Relaxed surfaces of Ti3Al5 (C2/m)

Miller indices refer to the conventional cell with roughly a = 9.8 Å, b = 5.6 Å, c = 9.8 Å, beta = 110.7°. A slab's termination, or an adsorbate's site, needn't be the most stable one. Unless it was free, the lattice is the bulk crystal's, which may come from another functional.

A (001) slab (10 Al and 6 Ti atoms), relaxed in r2SCAN:
16
Lattice="5.6088 0 0 2.8044 4.8837 0 0 0 21.7558" pbc="T T F"
Al 5.609 1.439 7.237
Al 4.195 3.894 7.318
Al 7.022 3.894 7.318
Ti 2.804 1.463 7.529
Al 1.387 0.592 9.687
Al 4.222 0.592 9.687
Ti 5.609 3.031 9.731
Ti 2.804 3.025 9.791
Ti 2.804 4.715 12.025
Ti 5.609 4.721 11.965
Al 1.387 2.271 12.069
Al 4.222 2.271 12.069
Ti 2.804 1.399 14.227
Al 4.218 3.852 14.438
Al 7 3.852 14.438
Al 5.609 1.424 14.519

A (001) slab with H added as an adsorbate (10 Al, 1 H and 6 Ti atoms), relaxed in r2SCAN with the first 8 atoms held:
17
Lattice="5.6088 0 0 2.8044 4.8837 0 0 0 21.7558" pbc="T T F"
Al 5.609 1.439 5.987
Al 4.195 3.894 6.068
Al 7.022 3.894 6.068
Ti 2.804 1.463 6.279
Al 1.387 0.592 8.437
Al 4.222 0.592 8.437
Ti 2.804 3.025 8.541
Ti 5.609 3.031 8.481
Ti 5.604 4.686 10.736
Al 1.397 2.225 10.776
Al 4.201 2.25 10.825
Ti 2.786 4.688 10.809
Ti 2.79 1.338 13.018
Al 6.954 3.782 13.139
Al 5.6 1.395 13.201
Al 4.159 3.83 13.161
H 4.13 0.533 14.112

A (001) slab with N added as an adsorbate (10 Al, 1 N and 6 Ti atoms), relaxed in r2SCAN with the first 8 atoms held:
17
Lattice="5.6088 0 0 2.8044 4.8837 0 0 0 21.7558" pbc="T T F"
Al 5.609 1.439 5.987
Al 4.195 3.894 6.068
Al 7.022 3.894 6.068
Ti 2.804 1.463 6.279
Al 1.387 0.592 8.437
Al 4.222 0.592 8.437
Ti 2.804 3.025 8.541
Ti 5.609 3.031 8.481
Ti 5.628 4.72 10.716
Al 1.396 2.266 10.833
Al 4.223 2.283 10.797
Ti 2.826 4.706 10.819
Al 7.049 3.858 13.001
Ti 2.95 1.482 13.142
Al 4.299 3.968 13.27
Al 5.839 1.402 13.49
N 4.321 2.277 14.067

A (001) slab with N added as an adsorbate (10 Al, 1 N and 6 Ti atoms), relaxed in r2SCAN with the first 8 atoms held:
17
Lattice="5.6088 0 0 2.8044 4.8837 0 0 0 21.7558" pbc="T T F"
Al 5.609 1.439 5.987
Al 4.195 3.894 6.068
Al 7.022 3.894 6.068
Ti 2.804 1.463 6.279
Al 1.387 0.592 8.437
Al 4.222 0.592 8.437
Ti 2.804 3.025 8.541
Ti 5.609 3.031 8.481
Ti 5.609 4.657 10.714
Al 1.403 2.241 10.777
Al 4.206 2.241 10.777
Ti 2.804 4.677 10.828
Al 5.609 1.435 13
Ti 2.804 1.302 13.069
Al 4.134 3.718 13.295
Al 7.083 3.718 13.295
N 5.609 4.599 13.992
